Relaxed structures from a DFT study of one Rh atom on free-standing graphene with a six-atom hole (one ring)

They can include metastable forms and reference structures, such as a clean host or a free molecule. Learned potentials proposed many of the starting structures, and made any amorphous part.

A slab (C66Rh), relaxed in r2SCAN+rVV10:
67
Lattice="14.7285 0 0 -7.3642 12.7552 0 0 0 14" pbc="T T F"
Rh 0.828 0.476 0.016
C 3.69 0.728 0.015
C 6.133 0.711 0.018
C 8.576 0.702 0.021
C 11.03 0.695 0.022
C 2.474 1.427 0.015
C 4.914 1.429 0.016
C 7.358 1.415 0.019
C 9.8 1.413 0.021
C 12.191 1.423 0.021
C 0.052 2.693 0.016
C 2.474 2.833 0.015
C 4.92 2.842 0.017
C 7.369 2.837 0.019
C 9.821 2.828 0.02
C 12.292 2.796 0.018
C -1.165 3.46 0.016
C 1.218 3.505 0.016
C 3.693 3.542 0.016
C 6.143 3.549 0.018
C 8.592 3.544 0.019
C 11.052 3.526 0.019
C -1.213 4.907 0.016
C 1.216 4.931 0.017
C 11.049 4.95 0.018
C 3.68 4.957 0.019
C 6.14 4.965 0.02
C 8.591 4.962 0.019
C -2.45 5.645 0.017
C -0.008 5.641 0.017
C 2.442 5.65 0.019
C 4.904 5.667 0.021
C 7.364 5.671 0.02
C 9.819 5.672 0.019
C -2.472 7.078 0.017
C -0.019 7.067 0.018
C 2.436 7.069 0.021
C 4.894 7.077 0.023
C 7.358 7.094 0.022
C 9.809 7.096 0.019
C -3.702 7.814 0.017
C -1.246 7.786 0.017
C 1.203 7.778 0.02
C 3.659 7.777 0.023
C 6.123 7.784 0.024
C 8.579 7.812 0.02
C -1.254 9.206 0.018
C 1.196 9.194 0.022
C 3.648 9.195 0.025
C 6.116 9.205 0.025
C 8.566 9.249 0.02
C -3.722 9.254 0.017
C 7.328 9.847 0.023
C -2.482 9.93 0.017
C -0.028 9.909 0.02
C 2.423 9.904 0.024
C 4.878 9.909 0.026
C -4.952 10.022 0.018
C -2.486 11.344 0.017
C -0.025 11.331 0.02
C 2.422 11.318 0.024
C 4.808 11.28 0.026
C -5.004 11.456 0.016
C -1.252 12.047 0.018
C 1.201 12.037 0.022
C 3.657 12.026 0.025
C -3.722 12.058 0.016

A slab (C66Rh), relaxed in r2SCAN+rVV10:
67
Lattice="14.7285 0 0 -7.3642 12.7552 0 0 0 14" pbc="T T F"
C 3.635 0.698 6.997
C 6.122 0.698 6.994
C 8.6 0.697 6.992
C 11.087 0.698 6.994
C 4.887 1.405 6.997
C 7.36 1.401 6.994
C 9.835 1.406 6.994
C 2.499 1.471 7.003
C 12.225 1.471 6.999
C 2.448 2.841 7.006
C 4.898 2.821 7
C 7.361 2.819 6.996
C 9.824 2.822 6.997
C 12.275 2.841 7.003
C -0.003 2.937 7.01
C 3.682 3.546 7.004
C 6.133 3.528 6.998
C 8.589 3.528 6.997
C 11.039 3.547 7.001
C -1.224 3.561 7.007
C 1.22 3.561 7.01
C 6.133 4.941 6.999
C 8.59 4.941 6.997
C -1.228 4.984 7.007
C 1.223 4.984 7.009
C 3.68 4.964 7.005
C 11.043 4.963 7.001
C 7.361 5.646 6.997
C -2.462 5.683 7.003
C -0.003 5.69 7.007
C 2.457 5.683 7.006
C 4.906 5.66 7.001
C 9.815 5.661 6.998
C -2.463 7.097 7
C -0.002 7.108 7.003
C 2.458 7.096 7.002
C 4.909 7.075 6.998
C 7.361 7.058 6.995
C 9.813 7.075 6.996
C -3.697 7.801 6.996
C -1.233 7.811 7
C 1.228 7.81 7.001
C 3.69 7.8 6.998
C 6.141 7.772 6.994
C 8.582 7.771 6.993
C -3.705 9.222 6.994
C -1.237 9.224 6.996
C 1.233 9.224 6.996
C 3.7 9.222 6.994
C 6.145 9.181 6.992
C 8.577 9.182 6.991
C -4.942 9.936 6.992
C -2.478 9.926 6.994
C -0.004 9.927 6.994
C 2.473 9.927 6.994
C 4.936 9.933 6.992
C 7.362 9.885 6.99
C -5.061 11.346 6.992
C -2.513 11.337 6.992
C -0.004 11.343 6.992
C 2.507 11.338 6.992
C 5.056 11.349 6.991
Rh 7.36 11.786 6.992
C -3.793 12.018 6.993
C -1.256 12.04 6.992
C 1.249 12.04 6.992
C 3.784 12.02 6.992

A slab (C66Rh), relaxed in r2SCAN+rVV10:
67
Lattice="14.7285 0 0 -7.3642 12.7552 0 0 0 14" pbc="T T F"
C 3.582 0.735 7.003
C 6.117 0.715 7.001
C 8.622 0.714 7.001
C 11.159 0.736 7.002
Rh 0.006 0.968 7.005
C 2.309 1.406 7.005
C 4.859 1.417 7.002
C 7.369 1.412 7.001
C 9.879 1.417 7.002
C 12.426 1.408 7.004
C 2.43 2.821 7.006
C 4.893 2.827 7.003
C 7.369 2.827 7.001
C 9.844 2.829 7.002
C 12.308 2.818 7.005
C 0.004 2.869 7.008
C 3.666 3.532 7.004
C 6.133 3.53 7.001
C 8.603 3.53 7
C 11.071 3.533 7.003
C -1.211 3.572 7.007
C 1.22 3.573 7.008
C 6.138 4.944 6.999
C 8.599 4.944 6.998
C -1.216 4.983 7.005
C 1.225 4.983 7.006
C 3.675 4.954 7.002
C 11.063 4.953 7.001
C 7.368 5.646 6.997
C -2.447 5.68 7.002
C 0.005 5.696 7.005
C 2.457 5.679 7.003
C 4.907 5.658 6.999
C 9.829 5.658 6.998
C -2.45 7.093 6.999
C 0.005 7.108 7.002
C 2.459 7.094 7
C 4.909 7.071 6.996
C 7.369 7.064 6.994
C 9.828 7.072 6.996
C -3.677 7.791 6.997
C -1.224 7.813 7
C 1.233 7.814 7
C 3.686 7.791 6.997
C 6.143 7.771 6.994
C 8.594 7.77 6.994
C -3.673 9.207 6.996
C -1.224 9.226 6.998
C 1.233 9.226 6.998
C 3.683 9.208 6.996
C 6.146 9.193 6.993
C 8.59 9.193 6.993
C 7.368 9.817 6.992
C -4.91 9.914 6.995
C -2.458 9.933 6.998
C 0.005 9.935 6.999
C 2.468 9.933 6.997
C 4.917 9.913 6.994
C -4.86 11.283 6.997
C -2.469 11.348 6.999
C 2.479 11.349 6.998
C 4.867 11.283 6.996
C 0.006 11.353 6.999
C -3.721 12.057 6.999
C -1.235 12.057 7
C 1.244 12.057 7
C 3.731 12.056 6.999
